Relaxed point defects in Y2Pm2O5Se (P-3m1)

Each is one defect in a periodic cell, named by the atoms that it adds and removes. Nearby atoms may have rearranged, and its site needn't be the most stable one. Unless it was free, the lattice is the bulk crystal's, which may come from another functional.

Se in place of one Pm atom (O35Pm13Se8Y14, charge -2, atomic moments summing to 0.7 μB), loosely relaxed in r2SCAN:
70
Lattice="-7.6604 -6.6341 0 -9.5755 3.317 0 0 0 -12.6889" pbc="T T T"
O -9.906 -3.202 -12.675
O -5.412 -3 -12.596
O -11.441 0.072 -12.59
O -9.525 2.869 -12.594
Y -7.64 -4.455 -11.42
Y -11.512 -4.383 -11.372
Y -9.63 -1.155 -11.321
Y -1.766 -1.188 -11.299
Y -5.713 -1.123 -11.334
Y -13.395 -0.921 -11.345
Y -7.717 2.134 -11.338
O -15.288 -2.206 -10.97
O -9.54 -5.542 -10.915
O -7.663 -2.281 -10.874
O -11.601 -2.184 -10.758
O -5.758 1.098 -10.832
O -3.751 -2.09 -10.691
O -9.524 0.989 -10.64
O -7.64 -4.455 -9.096
O -11.479 -4.44 -9.098
O -5.769 -1.1 -9.074
O -13.452 -1.046 -9.076
O -7.644 2.23 -9.073
O -9.59 -1.195 -9.039
O -1.842 -1.101 -9.026
Pm -9.541 -5.541 -8.458
Pm -7.652 -2.253 -8.44
Pm -15.329 -2.202 -8.425
Pm -11.544 -2.215 -8.441
Pm -3.826 -2.176 -8.368
Pm -5.746 1.108 -8.449
Pm -9.546 1.074 -8.336
Se -7.662 -6.621 -6.401
Se -13.43 -3.316 -6.394
Se -9.578 -3.335 -6.447
Se -5.782 -3.312 -6.408
Se -11.508 -0.034 -6.37
Se -7.645 -0.037 -6.376
Se -3.805 0.032 -6.394
Pm -11.468 -4.368 -4.364
Pm -5.724 -1.097 -4.354
Pm -9.609 -1.178 -4.312
Pm -13.54 -1.086 -4.289
Pm -1.865 -1.128 -4.347
Pm -7.699 2.242 -4.31
Se -8.462 -3.972 -3.824
O -9.625 -5.638 -3.655
O -11.604 -2.161 -3.714
O -3.824 -2.178 -3.685
O -9.584 1.05 -3.693
O -5.73 1.131 -3.727
O -7.59 -2.118 -3.623
O -15.18 -2.333 -3.505
O -11.476 -4.42 -2.04
O -9.616 -1.142 -1.958
O -5.767 -1.069 -1.956
O -1.896 -1.095 -1.931
O -7.667 2.103 -1.917
O -13.398 -1.043 -1.833
Y -5.688 1.133 -1.453
Y -9.662 -5.538 -1.365
Y -15.208 -2.338 -1.356
Y -11.512 -2.26 -1.427
Y -3.847 -2.14 -1.404
Y -9.586 1.061 -1.392
Y -7.68 -2.132 -1.343
O -7.584 -4.47 -0.997
O -13.349 -3.429 -0.175
O -3.843 0.124 -0.142
O -7.783 -0.135 -0.016

Se in place of one Pm atom (O35Pm13Se8Y14, charge -4, atomic moments summing to 0.7 μB), relaxed in r2SCAN:
70
Lattice="-7.6604 -6.6341 0 -9.5755 3.317 0 0 0 -12.6889" pbc="T T T"
O -9.829 -3.066 -12.598
O -5.313 -3.118 -12.626
O -13.364 -3.049 -12.609
O -11.332 -0.004 -12.589
O -9.485 2.918 -12.546
Y -7.674 -4.428 -11.464
Y -11.503 -4.236 -11.404
Y -5.626 -1.164 -11.412
Y -7.665 2.246 -11.369
Y -1.728 -1.207 -11.344
Y -9.536 -1.146 -11.321
Y -13.376 -1.016 -11.332
O -9.578 -5.521 -10.987
O -15.352 -2.153 -10.854
O -5.714 1.122 -10.948
O -7.567 -2.272 -10.848
O -11.506 -2.138 -10.658
O -3.697 -2.128 -10.705
O -9.451 1.013 -10.661
O -11.463 -4.404 -9.132
O -7.67 -4.431 -9.095
O -5.701 -1.085 -9.126
O -1.799 -1.089 -9.081
O -7.578 2.254 -9.108
O -9.512 -1.185 -9.007
O -13.411 -1.07 -9.04
Pm -9.542 -5.532 -8.515
Pm -5.705 1.112 -8.525
Pm -15.328 -2.179 -8.429
Pm -11.479 -2.195 -8.385
Pm -7.587 -2.241 -8.434
Pm -3.776 -2.179 -8.406
Pm -9.488 1.084 -8.38
Se -3.767 0.073 -6.456
Se -9.569 3.302 -6.485
Se -13.39 -3.351 -6.411
Se -9.544 -3.385 -6.378
Se -5.708 -3.294 -6.414
Se -11.45 0.026 -6.387
Se -7.568 0.009 -6.426
Pm -11.502 -4.449 -4.258
Pm -13.431 -1.143 -4.335
Pm -9.519 -1.149 -4.336
Pm -5.6 -1.03 -4.298
Pm -1.927 -1.006 -4.266
Pm -7.753 2.318 -4.311
Se -8.589 -4.691 -3.844
O -3.751 -2.323 -3.754
O -11.504 -2.215 -3.702
O -9.572 1.11 -3.688
O -5.894 1.216 -3.734
O -7.558 -1.814 -3.633
O -15.126 -2.29 -3.508
O -3.55 0.206 -3.112
O -9.61 -1.109 -2.007
O -5.745 -1.153 -1.896
O -13.337 -1.008 -1.921
O -11.57 -4.265 -1.759
O -1.747 -1.155 -1.85
O -7.564 2.191 -1.785
Y -7.708 -2.165 -1.498
Y -3.79 -2.106 -1.492
Y -5.641 1.012 -1.526
Y -9.821 -5.644 -1.401
Y -15.174 -2.197 -1.364
Y -11.481 -2.1 -1.399
Y -9.459 1.06 -1.386
O -7.601 -4.44 -1.03
O -7.766 -0.176 -0.088
O -3.841 -0.049 -0.137

Se in place of one Y atom (O35Pm14Se8Y13, charge +1), loosely relaxed in r2SCAN:
70
Lattice="-7.6604 -6.6341 0 -9.5755 3.317 0 0 0 -12.6889" pbc="T T T"
O -13.52 -3.279 -12.566
O -11.619 -0.051 -12.643
O -7.652 -6.237 -12.54
O -3.606 0.105 -12.505
Y -11.524 -4.377 -11.357
Y -13.404 -1.096 -11.351
Y -2.006 -1.216 -11.336
Y -9.666 -1.138 -11.332
Y -5.682 -1.113 -11.312
Y -7.586 2.082 -11.339
Se -7.651 -4.95 -11.231
O -7.666 -1.947 -10.914
O -9.593 1.117 -10.893
O -5.728 1.066 -10.784
O -9.239 -5.602 -10.718
O -15.619 -2.282 -10.732
O -11.541 -2.207 -10.726
O -3.835 -2.248 -10.724
O -11.422 -4.483 -9.088
O -7.654 -4.431 -9.109
O -13.493 -1.177 -9.062
O -9.628 -1.095 -9.078
O -5.712 -1.124 -9.05
O -1.936 -1.114 -9.052
O -7.635 2.195 -9.059
Pm -7.672 -2.195 -8.555
Pm -3.837 -2.261 -8.37
Pm -11.512 -2.239 -8.402
Pm -9.577 1.099 -8.439
Pm -5.722 1.074 -8.401
Pm -9.559 -5.551 -8.311
Pm -15.35 -2.237 -8.303
Se -13.409 -3.343 -6.358
Se -9.559 -3.324 -6.379
Se -5.786 -3.31 -6.365
Se -11.47 -0.002 -6.365
Se -7.655 -0.015 -6.39
Se -3.824 -0.029 -6.329
Se -9.596 3.296 -6.327
Pm -13.379 -1.109 -4.357
Pm -11.515 -4.45 -4.319
Pm -7.676 -4.397 -4.284
Pm -9.542 -1.132 -4.33
Pm -5.738 -1.11 -4.291
Pm -7.695 2.243 -4.318
Pm -1.897 -1.101 -4.237
O -15.328 -2.16 -3.694
O -11.439 -2.24 -3.707
O -3.804 -2.209 -3.654
O -9.566 1.057 -3.655
O -5.831 1.096 -3.679
O -9.595 -5.521 -3.629
O -7.627 -2.187 -3.612
O -11.611 -4.461 -1.966
O -13.347 -1.158 -2.024
O -7.675 -4.357 -1.912
O -9.54 -1.151 -1.858
O -7.749 2.33 -1.924
O -5.701 -1.084 -1.839
O -1.814 -1.086 -1.797
Y -11.474 -2.268 -1.437
Y -3.784 -2.31 -1.401
Y -15.296 -2.085 -1.409
Y -9.515 1.014 -1.427
Y -5.87 1.135 -1.44
Y -9.643 -5.439 -1.341
Y -7.596 -2.229 -1.325
O -9.95 -3.372 -0.053
O -5.425 -3.346 -0.116
O -7.634 0.229 -0.137

Se in place of one Y atom (O35Pm14Se8Y13, charge -1), loosely relaxed in r2SCAN:
70
Lattice="-7.6604 -6.6341 0 -9.5755 3.317 0 0 0 -12.6889" pbc="T T T"
O -11.566 0.033 -12.589
O -9.573 3.228 -12.641
Y -11.549 -4.322 -11.342
Y -1.898 -1.262 -11.281
Y -9.694 -1.196 -11.312
Y -5.669 -1.117 -11.317
Y -13.394 -0.963 -11.334
Y -7.606 2.024 -11.316
Se -7.64 -5.509 -11.108
O -9.734 -5.649 -10.951
O -15.187 -2.314 -11.041
O -7.678 -1.886 -10.864
O -9.553 1.005 -10.778
O -11.608 -2.178 -10.677
O -3.788 -2.174 -10.65
O -5.715 1.085 -10.731
O -11.465 -4.417 -9.024
O -7.656 -4.408 -9.02
O -13.49 -1.09 -9.021
O -9.649 -1.136 -9.016
O -5.706 -1.11 -9.001
O -1.885 -1.131 -9.007
O -7.634 2.186 -9.038
Pm -7.671 -2.201 -8.555
Pm -9.561 -5.531 -8.455
Pm -15.353 -2.228 -8.435
Pm -11.539 -2.212 -8.356
Pm -9.557 1.08 -8.399
Pm -5.717 1.089 -8.381
Pm -3.828 -2.215 -8.322
Se -7.666 -6.63 -6.354
Se -9.556 -3.323 -6.364
Se -5.773 -3.326 -6.351
Se -7.663 -0.009 -6.358
Se -13.446 -3.306 -6.347
Se -11.469 0.016 -6.317
Se -3.792 0.01 -6.341
Pm -11.48 -4.429 -4.34
Pm -7.665 -4.403 -4.275
Pm -13.404 -1.073 -4.29
Pm -9.566 -1.117 -4.282
Pm -5.769 -1.097 -4.324
Pm -1.887 -1.082 -4.252
Pm -7.668 2.261 -4.297
O -11.487 -2.214 -3.693
O -3.817 -2.166 -3.676
O -9.552 1.095 -3.651
O -5.777 1.128 -3.706
O -9.547 -5.516 -3.63
O -7.678 -2.224 -3.624
O -15.328 -2.15 -3.639
O -11.473 -4.472 -2.037
O -5.816 -1.097 -2.01
O -13.409 -1.099 -1.935
O -9.55 -1.095 -1.874
O -1.842 -1.054 -1.863
O -7.693 2.338 -1.945
O -7.66 -4.39 -1.832
Y -11.524 -2.293 -1.411
Y -3.862 -2.13 -1.395
Y -9.5 1.088 -1.397
Y -5.75 1.115 -1.414
Y -9.618 -5.466 -1.314
Y -7.621 -2.203 -1.303
Y -15.292 -2.134 -1.33
O -13.253 -3.437 -0.107
O -3.982 -0.048 -0.129
O -7.598 0.231 -0.148
O -9.989 -3.211 -0.028
O -5.42 -3.067 -0.045

Se in place of one Y atom (O35Pm14Se8Y13, charge -3), loosely relaxed in r2SCAN:
70
Lattice="-7.6604 -6.6341 0 -9.5755 3.317 0 0 0 -12.6889" pbc="T T T"
O -9.949 -3.058 -12.598
O -11.582 -0.016 -12.546
O -14.95 -2.426 -11.893
Y -7.719 2.045 -11.357
Y -11.502 -4.318 -11.296
Y -9.74 -1.168 -11.276
Y -5.714 -1.073 -11.29
Y -1.855 -1.144 -11.283
Y -13.375 -0.905 -11.311
Se -6.772 -4.95 -10.761
O -7.711 -1.776 -10.766
O -9.92 -5.716 -10.749
O -3.812 -2.134 -10.656
O -9.562 1.033 -10.683
O -5.758 1.128 -10.735
O -11.662 -2.146 -10.623
O -11.539 -4.358 -8.952
O -1.874 -1.17 -8.953
O -13.52 -1.092 -8.973
O -9.692 -1.121 -8.957
O -5.708 -1.076 -8.968
O -7.648 2.276 -9.019
O -7.781 -4.352 -8.778
Pm -9.631 -5.542 -8.498
Pm -7.695 -2.156 -8.513
Pm -9.554 1.096 -8.368
Pm -5.758 1.134 -8.404
Pm -11.58 -2.188 -8.321
Pm -3.839 -2.201 -8.341
Pm -15.406 -2.172 -8.204
Se -13.432 -3.307 -6.295
Se -9.58 -3.299 -6.322
Se -5.781 -3.275 -6.304
Se -11.5 -0.013 -6.301
Se -7.673 0.005 -6.343
Se -3.827 0.013 -6.348
Se -0.041 -0.017 -6.315
Pm -11.428 -4.446 -4.326
Pm -7.685 -4.403 -4.274
Pm -5.789 -1.075 -4.32
Pm -1.922 -1.147 -4.316
Pm -7.659 2.25 -4.285
Pm -13.426 -1.101 -4.24
Pm -9.576 -1.129 -4.246
O -9.497 -5.607 -3.676
O -15.359 -2.163 -3.691
O -11.508 -2.222 -3.673
O -3.891 -2.209 -3.706
O -9.539 1.094 -3.694
O -5.733 1.164 -3.712
O -7.679 -2.229 -3.622
O -11.309 -4.519 -2.08
O -5.831 -1.047 -2.062
O -1.941 -1.195 -2.04
O -7.643 2.324 -1.962
O -13.458 -1.127 -1.871
O -9.548 -1.111 -1.902
O -7.708 -4.402 -1.839
Y -11.489 -2.345 -1.378
Y -15.389 -2.16 -1.353
Y -3.923 -2.126 -1.417
Y -9.521 1.108 -1.421
Y -5.659 1.138 -1.411
Y -9.551 -5.695 -1.334
Y -7.604 -2.191 -1.267
O -12.947 -3.637 -0.207
O -3.891 -0.088 -0.213
O -5.586 -2.847 -0.105
O -7.597 0.232 -0.124
O -9.815 2.887 -0.121

Se in place of one Y atom (O35Pm14Se8Y13, charge -5), loosely relaxed in r2SCAN:
70
Lattice="-7.6604 -6.6341 0 -9.5755 3.317 0 0 0 -12.6889" pbc="T T T"
O -10.3 -3.046 -12.573
O -5.167 -2.829 -12.578
O -9.443 2.568 -12.584
Se -7.676 -4.42 -12.12
Y -11.618 -4.296 -11.267
Y -5.582 -1.058 -11.269
Y -7.698 2.046 -11.273
Y -9.705 -1.241 -11.239
Y -1.733 -1.148 -11.242
Y -13.455 -0.916 -11.243
O -14.83 -2.528 -10.692
O -7.628 -1.626 -10.677
O -2.45 0.84 -10.679
O -5.745 1.104 -10.69
O -11.677 -2.086 -10.571
O -3.638 -2.106 -10.575
O -9.586 0.891 -10.579
O -11.564 -4.321 -8.933
O -9.658 -1.256 -8.907
O -5.63 -1.092 -8.932
O -1.743 -1.098 -8.91
O -13.502 -0.955 -8.91
O -7.711 2.105 -8.94
O -7.664 -4.423 -8.827
Pm -9.587 -5.483 -8.52
Pm -15.356 -2.239 -8.526
Pm -7.622 -2.227 -8.516
Pm -5.747 1.108 -8.374
Pm -11.615 -2.169 -8.303
Pm -3.737 -2.123 -8.305
Pm -9.55 0.981 -8.308
Se -13.48 -3.298 -6.329
Se -9.612 -3.295 -6.345
Se -5.711 -3.3 -6.346
Se -7.635 -0.059 -6.328
Se -11.496 0 -6.256
Se -3.785 0.052 -6.327
Se -9.583 3.275 -6.347
Pm -7.663 -4.425 -4.439
Pm -11.492 -4.402 -4.326
Pm -9.571 -1.161 -4.255
Pm -13.46 -1.085 -4.25
Pm -5.731 -1.117 -4.324
Pm -1.87 -1.076 -4.254
Pm -7.676 2.203 -4.323
O -9.594 -5.514 -3.736
O -15.33 -2.235 -3.733
O -11.549 -2.177 -3.685
O -7.64 -2.21 -3.734
O -3.775 -2.182 -3.684
O -9.574 1.039 -3.685
O -5.745 1.104 -3.717
O -7.662 -4.428 -2.244
O -11.436 -4.417 -2.061
O -5.771 -1.159 -2.06
O -7.691 2.254 -2.057
O -9.521 -1.243 -1.922
O -13.555 -1.094 -1.913
O -1.827 -0.995 -1.922
Y -9.574 -5.426 -1.353
Y -7.571 -2.279 -1.353
Y -11.626 -2.243 -1.372
Y -3.792 -2.084 -1.371
Y -9.483 1.004 -1.372
Y -5.745 1.105 -1.405
Y -15.433 -2.261 -1.345
O -13.33 -3.514 -0.206
O -4.017 0.02 -0.217
O -7.543 0.151 -0.209
O -11.498 0.002 -0.009

Se in place of one Y atom (O35Pm14Se8Y13, charge -4, atomic moments summing to 0.8 μB), relaxed in r2SCAN:
70
Lattice="-7.6604 -6.6341 0 -9.5755 3.317 0 0 0 -12.6889" pbc="T T T"
O -10.283 -3.066 -12.575
O -5.18 -2.833 -12.577
O -11.497 0 -12.639
O -9.443 2.587 -12.581
Se -7.665 -4.417 -12.287
Y -11.585 -4.324 -11.262
Y -5.621 -1.076 -11.262
Y -7.697 2.089 -11.264
Y -9.727 -1.229 -11.231
Y -1.735 -1.176 -11.233
Y -13.437 -0.908 -11.232
O -9.993 -5.754 -10.727
O -14.92 -2.454 -10.726
O -7.651 -1.742 -10.719
O -5.749 1.104 -10.721
O -11.681 -2.124 -10.57
O -3.667 -2.088 -10.57
O -9.555 0.903 -10.575
O -11.546 -4.354 -8.946
O -7.664 -4.423 -8.923
O -9.659 -1.238 -8.911
O -5.665 -1.094 -8.943
O -1.76 -1.109 -8.914
O -13.484 -0.967 -8.912
O -7.694 2.134 -8.948
Pm -9.569 -5.495 -8.518
Pm -15.357 -2.219 -8.517
Pm -7.64 -2.236 -8.512
Pm -5.748 1.106 -8.376
Pm -11.599 -2.185 -8.3
Pm -3.759 -2.132 -8.299
Pm -9.546 1.002 -8.302
Se -13.474 -3.3 -6.33
Se -9.58 -3.314 -6.332
Se -5.744 -3.32 -6.332
Se -7.643 -0.054 -6.33
Se -11.492 0.001 -6.264
Se -3.786 0.043 -6.33
Se -0.007 -0.004 -6.33
Pm -11.494 -4.401 -4.335
Pm -7.662 -4.424 -4.314
Pm -9.574 -1.153 -4.269
Pm -13.449 -1.083 -4.266
Pm -5.727 -1.114 -4.336
Pm -1.876 -1.081 -4.267
Pm -7.679 2.199 -4.334
O -9.593 -5.514 -3.677
O -15.326 -2.233 -3.678
O -11.54 -2.183 -3.696
O -7.641 -2.207 -3.677
O -3.784 -2.186 -3.695
O -9.578 1.05 -3.695
O -5.746 1.106 -3.727
O -11.479 -4.408 -2.058
O -5.74 -1.125 -2.06
O -7.68 2.213 -2.057
O -7.659 -4.43 -2.047
O -9.557 -1.205 -1.929
O -13.504 -1.078 -1.924
O -1.842 -1.039 -1.926
Y -11.599 -2.235 -1.382
Y -3.798 -2.107 -1.381
Y -9.502 1.025 -1.382
Y -5.745 1.105 -1.42
Y -9.692 -5.499 -1.334
Y -15.296 -2.326 -1.335
Y -7.577 -2.127 -1.339
O -13.404 -3.461 -0.23
O -7.547 0.064 -0.237
O -3.951 0.062 -0.236

Pm in place of one O atom (O34Pm15Se7Y14, charge +1, atomic moments summing to 3.5 μB), relaxed in r2SCAN:
70
Lattice="-7.6604 -6.6341 0 -9.5755 3.317 0 0 0 -12.6889" pbc="T T T"
O -9.689 -3.289 -12.6
O -13.313 -3.224 -12.604
O -11.45 -0.119 -12.6
Y -11.39 -4.367 -11.289
Y -13.407 -1.221 -11.289
Y -5.742 -1.103 -11.325
Y -9.672 -1.043 -11.288
Y -7.713 -4.108 -11.238
Y -2.159 -1.307 -11.241
Y -7.367 2.099 -11.237
O -15.516 -2.285 -10.952
O -9.416 -5.661 -10.949
O -9.542 1.317 -10.936
O -3.98 -2.353 -10.765
O -7.704 -2.007 -10.761
O -5.549 1.047 -10.762
O -11.486 -2.211 -10.684
O -11.368 -4.433 -9.06
O -13.474 -1.208 -9.063
O -9.626 -0.991 -9.059
O -7.683 -4.265 -9.044
O -2.037 -1.205 -9.043
O -5.742 -1.106 -9.012
O -7.509 2.16 -9.042
Pm -9.495 -5.596 -8.431
Pm -15.422 -2.251 -8.431
Pm -11.49 -2.211 -8.361
Pm -9.563 1.213 -8.43
Pm -3.911 -2.308 -8.347
Pm -7.702 -2.095 -8.346
Pm -5.625 1.084 -8.345
Se -9.573 -3.38 -6.371
Se -13.463 -3.285 -6.371
Se -11.435 0.033 -6.371
Se -9.575 3.316 -6.358
Se -5.797 -3.349 -6.343
Se -3.773 -0.033 -6.342
Se -7.665 0.064 -6.342
Pm -11.611 -4.4 -4.367
Pm -9.533 -1.222 -4.365
Pm -5.745 -1.105 -4.351
Pm -13.323 -1.008 -4.365
Pm -7.672 -4.531 -4.282
Pm -1.811 -1.064 -4.281
Pm -7.743 2.28 -4.28
O -9.727 -5.476 -3.668
O -7.608 -2.326 -3.653
O -11.493 -2.211 -3.699
O -15.198 -2.111 -3.668
O -9.552 0.947 -3.666
O -5.868 1.116 -3.652
O -3.761 -2.107 -3.649
O -9.53 -1.31 -1.95
O -5.749 -1.105 -2.027
O -11.687 -4.363 -1.949
O -13.254 -0.963 -1.947
O -7.693 -4.633 -1.776
O -1.719 -1.032 -1.759
O -7.819 2.345 -1.763
Y -9.868 -5.415 -1.474
Y -15.075 -2.01 -1.47
Y -9.522 0.791 -1.472
Y -7.563 -2.274 -1.424
Y -11.492 -2.213 -1.386
Y -3.829 -2.095 -1.423
Y -5.846 1.051 -1.422
O -5.783 -3.198 -0.112
O -3.923 -0.091 -0.107
O -7.546 -0.027 -0.11
Pm 0.001 0.001 -0.011

Pm in place of one O atom (O34Pm15Se7Y14, charge +3, atomic moments summing to 2 μB), loosely relaxed in r2SCAN:
70
Lattice="-7.6604 -6.6341 0 -9.5755 3.317 0 0 0 -12.6889" pbc="T T T"
O -13.229 -3.222 -12.574
O -9.736 -3.198 -12.557
O -11.532 -0.186 -12.567
Y -11.435 -4.318 -11.297
Y -7.739 -4.088 -11.296
Y -2.176 -1.33 -11.3
Y -13.361 -1.195 -11.295
Y -9.692 -1.104 -11.301
Y -5.739 -1.103 -11.303
Y -7.343 2.105 -11.301
O -9.414 -5.676 -11.175
O -15.538 -2.278 -11.153
O -9.527 1.32 -11.192
O -3.97 -2.336 -10.721
O -7.699 -2.025 -10.741
O -5.566 1.056 -10.742
O -11.495 -2.206 -10.612
O -7.7 -4.357 -9.099
O -1.948 -1.164 -9.101
O -9.615 -0.982 -9.053
O -7.596 2.205 -9.102
O -11.369 -4.448 -9.05
O -13.493 -1.197 -9.044
O -5.747 -1.101 -8.985
Pm -9.543 -5.574 -8.43
Pm -3.883 -2.272 -8.35
Pm -15.382 -2.22 -8.442
Pm -7.69 -2.131 -8.356
Pm -5.667 1.094 -8.355
Pm -9.555 1.159 -8.425
Pm -11.493 -2.209 -8.328
Se -7.662 -6.632 -6.356
Se -9.561 -3.378 -6.358
Se -5.792 -3.363 -6.356
Se -13.469 -3.3 -6.361
Se -11.444 0.048 -6.354
Se -3.764 -0.014 -6.352
Se -7.676 0.061 -6.352
Pm -11.57 -4.41 -4.357
Pm -9.545 -1.185 -4.354
Pm -5.742 -1.107 -4.384
Pm -13.352 -1.045 -4.36
Pm -7.679 -4.476 -4.282
Pm -1.853 -1.095 -4.268
Pm -7.693 2.257 -4.284
O -7.619 -2.333 -3.658
O -11.488 -2.216 -3.725
O -3.742 -2.12 -3.667
O -5.867 1.131 -3.661
O -9.641 -5.519 -3.613
O -15.286 -2.156 -3.611
O -9.534 1.041 -3.613
O -5.739 -1.111 -2.099
O -11.67 -4.372 -1.971
O -9.536 -1.292 -1.969
O -13.265 -0.981 -1.989
O -1.697 -1.038 -1.566
O -7.707 -4.637 -1.528
O -7.82 2.358 -1.53
Y -9.893 -5.42 -1.415
Y -11.497 -2.214 -1.406
Y -7.542 -2.213 -1.41
Y -3.874 -2.122 -1.416
Y -15.059 -1.987 -1.411
Y -9.496 0.771 -1.415
Y -5.799 1.001 -1.414
O -7.497 -0.122 -0.154
O -5.704 -3.131 -0.145
O -4.004 -0.094 -0.136
Pm -0.001 0.001 -0.013

Pm in place of one O atom (O34Pm15Se7Y14, charge +5), loosely relaxed in r2SCAN:
70
Lattice="-7.6604 -6.6341 0 -9.5755 3.317 0 0 0 -12.6889" pbc="T T T"
O -13.278 -3.543 -12.579
O -4.083 0.003 -12.572
O -7.527 0.22 -12.57
O -11.494 0.011 -12.367
Y -7.658 -4.422 -11.468
Y -2.068 -1.269 -11.237
Y -13.186 -1.15 -11.242
Y -9.645 -0.887 -11.243
Y -7.535 2.131 -11.151
O -9.614 -5.582 -11.097
Y -11.62 -4.489 -11.149
O -15.252 -2.22 -11.108
O -7.689 -2.148 -11.104
Y -5.737 -0.955 -11.148
O -11.337 -2.308 -10.818
O -3.995 -2.295 -10.809
O -9.568 1.292 -10.809
O -5.743 1.108 -10.489
O -7.658 -4.421 -9.163
O -13.363 -1.145 -9.061
O -1.971 -1.125 -9.056
O -9.565 -1.049 -9.062
O -11.461 -4.444 -8.948
O -5.781 -1.117 -8.948
O -7.654 2.247 -8.95
Pm -9.559 -5.548 -8.455
Pm -15.311 -2.189 -8.455
Pm -7.686 -2.214 -8.456
Pm -11.474 -2.21 -8.356
Pm -3.84 -2.227 -8.356
Pm -9.583 1.12 -8.355
Pm -5.745 1.106 -8.157
Se -5.631 -3.266 -6.421
Se -9.677 -3.242 -6.42
Se -9.588 3.194 -6.423
Se -13.414 -3.261 -6.261
Se -11.49 -0.003 -6.253
Se -7.708 -0.035 -6.26
Se -3.779 -0.024 -6.262
Pm -7.659 -4.423 -5.062
Pm -11.441 -4.458 -4.238
Pm -13.395 -1.147 -4.185
Pm -9.545 -1.079 -4.18
Pm -5.797 -1.132 -4.235
Pm -1.954 -1.095 -4.186
Pm -7.657 2.27 -4.235
O -5.747 1.104 -3.66
O -3.891 -2.273 -3.573
O -11.408 -2.238 -3.571
O -9.595 1.184 -3.571
O -9.314 -5.442 -3.486
O -7.715 -2.481 -3.48
O -15.523 -2.029 -3.482
Pm -7.661 -4.425 -2.167
O -11.514 -4.483 -1.888
O -5.78 -1.059 -1.882
O -7.603 2.216 -1.884
O -13.227 -1.211 -1.72
O -2.095 -1.204 -1.733
O -9.574 -0.903 -1.711
Y -11.298 -2.309 -1.368
Y -4.001 -2.335 -1.369
Y -5.746 1.105 -1.379
Y -9.597 1.319 -1.368
Y -10.017 -5.789 -0.986
Y -14.875 -2.466 -0.986
Y -7.66 -1.701 -0.981
O -7.675 -6.165 -0.588
O -6.154 -3.568 -0.583
O -9.156 -3.55 -0.59

Pm in place of one O atom (O34Pm15Se7Y14, charge -1), loosely relaxed in r2SCAN:
70
Lattice="-7.6604 -6.6341 0 -9.5755 3.317 0 0 0 -12.6889" pbc="T T T"
O -11.483 0.004 -12.634
Y -11.536 -4.37 -11.381
Y -1.953 -1.173 -11.384
Y -13.344 -1.107 -11.382
Y -5.668 -1.097 -11.376
Y -9.624 -1.036 -11.39
Y -7.676 2.147 -11.379
Y -7.656 -4.407 -11.171
O -9.633 -5.561 -10.958
O -7.662 -2.126 -10.953
O -15.271 -2.249 -10.944
O -5.74 1.1 -10.878
O -3.854 -2.267 -10.832
O -11.443 -2.212 -10.844
O -9.603 1.162 -10.83
O -11.598 -4.402 -9.126
O -13.262 -1.175 -9.13
O -2.048 -1.194 -9.13
O -5.663 -1.021 -9.121
O -9.607 -0.94 -9.138
O -7.616 2.107 -9.125
Pm -9.774 -5.643 -8.602
Pm -15.123 -2.334 -8.587
Pm -7.674 -1.958 -8.607
Pm -3.916 -2.327 -8.437
Pm -11.359 -2.229 -8.446
Pm -5.739 1.1 -8.397
Pm -9.631 1.243 -8.449
Pm -7.658 -4.403 -7.489
Se -13.382 -3.309 -6.321
Se -11.492 0.003 -6.335
Se -7.676 0.013 -6.318
Se -3.83 -0.022 -6.318
Se -5.597 -3.254 -6.19
Se -9.715 -3.237 -6.195
Se -9.579 3.174 -6.198
Pm -11.483 -4.459 -4.222
Pm -13.375 -1.123 -4.212
Pm -9.574 -1.075 -4.219
Pm -5.776 -1.097 -4.23
Pm -1.941 -1.121 -4.221
Pm -7.632 2.234 -4.236
Pm -7.658 -4.423 -4.134
O -9.558 -5.551 -3.573
O -15.307 -2.187 -3.574
O -11.467 -2.245 -3.593
O -7.687 -2.215 -3.577
O -3.864 -2.219 -3.596
O -9.56 1.138 -3.605
O -5.743 1.101 -3.602
O -11.472 -4.481 -1.86
O -13.372 -1.12 -1.85
O -9.581 -1.074 -1.859
O -5.803 -1.1 -1.872
O -1.942 -1.128 -1.863
O -7.62 2.254 -1.886
O -7.66 -4.422 -1.844
Y -3.882 -2.211 -1.35
Y -9.545 1.158 -1.356
Y -9.542 -5.554 -1.28
Y -11.46 -2.261 -1.347
Y -15.318 -2.185 -1.282
Y -7.694 -2.224 -1.281
Y -5.753 1.101 -1.341
O -9.611 -3.281 -0.064
O -5.706 -3.3 -0.055
O -9.575 3.259 -0.083
O -13.299 -3.331 -0.029
O -3.895 -0.123 -0.031
O -7.719 0.124 -0.041
